Relaxed surfaces of AgNi2Pd4 (I4/mmm)

Miller indices refer to the conventional cell with roughly a = 2.8 Å, c = 25.7 Å. A slab's termination, or an adsorbate's site, needn't be the most stable one. Unless it was free, the lattice is the bulk crystal's, which may come from another functional.

A (001) slab (2 Ag, 4 Ni and 8 Pd atoms, net moment 0.2 μB), relaxed in r2SCAN with the first 8 atoms held:
14
Lattice="2.7688 0 0 0 2.7688 0 0 0 38.0891" pbc="T T F"
Pd 1.384 1.384 12.562
Ni 0 0 14.234
Pd 1.384 1.384 15.905
Ag 0 0 17.998
Pd 1.384 1.384 20.091
Ni 0 0 21.762
Pd 1.384 1.384 23.434
Pd 0 0 25.453
Pd 0 0 7.232
Ni 1.384 1.384 8.87
Pd 0 0 10.545
Ni 1.384 1.384 27.122
Pd 0 0 28.797
Ag 1.384 1.384 30.851

A (107) slab (10 Ag, 20 Ni and 40 Pd atoms), relaxed in r2SCAN:
70
Lattice="2.7688 0 0 0 32.2549 0 0 0 23.5552" pbc="T T F"
Pd 1.384 4.15 7.218
Ag 0 6.688 7.227
Pd 0 20.278 7.218
Ag 1.384 22.815 7.227
Ni 0 1.978 7.364
Pd 1.384 9.193 7.427
Pd 1.384 13.514 7.392
Pd 0 15.953 7.444
Ni 1.384 18.106 7.364
Pd 0 25.321 7.427
Pd 0 29.642 7.392
Pd 1.384 32.081 7.444
Ni 0 11.334 7.472
Ni 1.384 27.461 7.472
Ni 0 0.345 9.524
Pd 1.384 2.537 9.456
Ag 0 5.017 9.521
Ni 0 9.674 9.524
Ni 1.384 16.472 9.524
Pd 0 18.664 9.456
Ag 1.384 21.144 9.521
Ni 1.384 25.801 9.524
Pd 1.384 7.473 9.633
Pd 1.384 11.892 9.577
Pd 0 23.6 9.633
Pd 0 28.019 9.577
Pd 0 14.291 9.707
Pd 1.384 30.418 9.707
Pd 1.384 0.835 11.643
Pd 1.384 10.167 11.648
Pd 0 16.963 11.643
Pd 0 26.294 11.648
Ni 0 7.984 11.742
Ni 1.384 24.112 11.742
Ag 0 3.328 11.778
Ni 1.384 14.798 11.814
Ag 1.384 19.455 11.778
Ni 0 30.926 11.814
Pd 1.384 5.82 11.912
Pd 0 12.616 11.908
Pd 0 21.947 11.912
Pd 1.384 28.743 11.908
Pd 1.384 8.492 13.848
Pd 0 24.62 13.848
Pd 0 15.31 13.922
Pd 1.384 31.437 13.922
Ag 0 1.638 14.035
Ni 0 6.31 14.031
Pd 0 10.891 13.978
Ni 1.384 13.109 14.031
Ag 1.384 17.766 14.035
Ni 1.384 22.438 14.031
Pd 1.384 27.018 13.978
Ni 0 29.236 14.031
Pd 1.384 4.118 14.099
Pd 0 20.246 14.099
Pd 1.384 6.829 16.111
Ni 1.384 11.449 16.083
Pd 0 13.589 16.128
Pd 0 22.957 16.111
Ni 0 27.576 16.083
Pd 1.384 29.717 16.128
Ni 0 4.677 16.191
Pd 0 9.268 16.163
Ni 1.384 20.804 16.191
Pd 1.384 25.396 16.163
Pd 1.384 2.505 16.337
Ag 1.384 16.095 16.328
Pd 0 18.632 16.337
Ag 0 32.222 16.328

A (105) slab (10 Ag, 20 Ni and 40 Pd atoms, net moment 0.3 μB), relaxed in r2SCAN:
70
Lattice="2.7688 0 0 0 29.264 0 0 0 27.9146" pbc="T T F"
Ni 0 9.754 7.494
Pd 1.384 7.657 7.573
Ag 0 5.201 7.739
Pd 1.384 2.7 8.088
Ni 0 0.587 8.581
Pd 1.384 27.751 9.018
Pd 0 13.316 9.147
Pd 1.384 10.908 9.224
Pd 0 25.331 9.316
Ni 0 8.634 9.561
Ni 1.384 23.183 9.718
Pd 1.384 6.438 10.032
Pd 0 21.058 9.987
Ag 1.384 18.534 10.143
Ag 0 3.937 10.219
Pd 0 16.016 10.444
Pd 1.384 1.469 10.558
Ni 0 28.588 10.999
Ni 1.384 13.927 11.131
Pd 0 11.774 11.455
Pd 1.384 26.457 11.493
Pd 1.384 9.373 11.625
Pd 0 24.063 11.712
Ni 0 7.228 12.05
Ni 1.384 21.854 11.99
Pd 1.384 5.061 12.417
Pd 0 19.683 12.409
Ag 1.384 17.225 12.634
Ag 0 2.6 12.723
Pd 1.384 0.15 13.018
Pd 0 14.782 13.037
Ni 1.384 12.645 13.493
Ni 0 27.294 13.5
Pd 0 10.499 13.849
Pd 1.384 25.144 13.904
Pd 0 22.682 14.011
Pd 1.384 8.062 14.065
Ni 0 5.916 14.422
Ni 1.384 20.532 14.414
Pd 1.384 3.78 14.877
Pd 0 18.411 14.896
Ag 1.384 15.962 15.192
Ag 0 1.336 15.28
Pd 0 13.501 15.498
Pd 1.384 28.143 15.505
Ni 1.384 11.334 15.865
Ni 0 25.971 15.925
Pd 1.384 23.763 16.203
Pd 0 9.189 16.289
Pd 0 21.368 16.422
Pd 1.384 6.788 16.46
Ni 0 4.635 16.784
Ni 1.384 19.237 16.915
Pd 0 17.093 17.357
Pd 1.384 2.546 17.47
Ag 1.384 14.625 17.696
Ag 0 0.028 17.772
Pd 0 12.123 17.883
Pd 1.384 26.768 17.928
Ni 0 24.643 18.196
Ni 1.384 9.928 18.354
Pd 1.384 22.495 18.598
Pd 0 7.654 18.69
Pd 1.384 5.246 18.767
Pd 0 20.074 18.897
Ni 1.384 17.974 19.333
Pd 0 15.861 19.827
Ag 1.384 13.36 20.175
Pd 0 10.904 20.342
Ni 1.384 8.808 20.42
